Relaxed structures: F-43m AlAs(110) on R-3m RbLaO2(10-14)

4 cells of AlAs(110) on 3 of RbLaO2(10-14), with [1-10] along [20-2-1]; the film is strained by −1.5% and −2.9% in the plane and +1.2% along its normal. The learned potential PET-MAD placed the film on the substrate, for up to three pairs of terminations. DFT then relaxed up to 6 Å on each side of the interface, with the rest of the substrate held and the rest of the film rigid, and the same atoms of each slab alone.

The strained slab of F-43m AlAs(110) alone (36 Al and 36 As atoms), relaxed in r2SCAN+rVV10:
72
Lattice="0 7.7844 0 -11.1671 0 0 0 0 30.24" pbc="T T F"
As -5.604 3.405 6.756
As -0.02 3.405 6.756
As -5.604 7.298 6.756
As -0.02 7.297 6.756
Al -9.996 1.459 7.462
Al -4.413 1.46 7.462
Al -9.996 5.351 7.462
Al -4.413 5.351 7.462
Al -6.754 3.405 8.931
Al -1.171 3.405 8.931
Al -6.754 7.298 8.931
Al -1.17 7.297 8.931
As -8.199 1.459 9.061
As -2.615 1.459 9.061
As -8.199 5.351 9.061
As -2.615 5.351 9.061
As -11.027 3.405 11.033
As -5.443 3.406 11.034
As -11.027 7.298 11.034
As -5.443 7.298 11.033
Al -9.581 1.46 11.086
Al -3.997 1.46 11.086
Al -9.581 5.352 11.086
Al -3.997 5.352 11.086
As -8.205 1.459 13.09
As -2.622 1.459 13.09
Al -6.774 3.405 13.09
Al -1.191 3.405 13.09
As -8.205 5.351 13.09
As -2.622 5.351 13.09
Al -6.774 7.297 13.09
Al -1.191 7.297 13.09
Al -9.566 1.458 15.119
Al -3.983 1.458 15.119
As -10.997 3.405 15.119
As -5.413 3.405 15.119
Al -9.566 5.351 15.119
Al -3.983 5.351 15.119
As -10.997 7.298 15.119
As -5.413 7.298 15.119
As -8.205 1.459 17.147
As -2.622 1.459 17.147
Al -6.774 3.405 17.148
Al -1.191 3.405 17.148
As -8.205 5.351 17.147
As -2.622 5.351 17.147
Al -6.774 7.297 17.148
Al -1.191 7.297 17.148
Al -9.586 1.46 19.147
Al -4.003 1.46 19.147
Al -9.586 5.353 19.147
Al -4.003 5.353 19.147
As -11.028 3.406 19.198
As -5.445 3.406 19.198
As -11.028 7.299 19.198
As -5.445 7.299 19.198
As -8.203 1.456 21.165
As -2.62 1.456 21.165
As -8.203 5.348 21.165
As -2.62 5.348 21.165
Al -6.76 3.402 21.302
Al -1.177 3.402 21.302
Al -6.76 7.294 21.302
Al -1.177 7.294 21.302
Al -10.014 1.459 22.755
Al -4.431 1.459 22.755
Al -10.014 5.351 22.755
Al -4.431 5.351 22.755
As -5.608 3.403 23.467
As -0.024 3.403 23.467
As -5.608 7.295 23.467
As -0.024 7.295 23.467
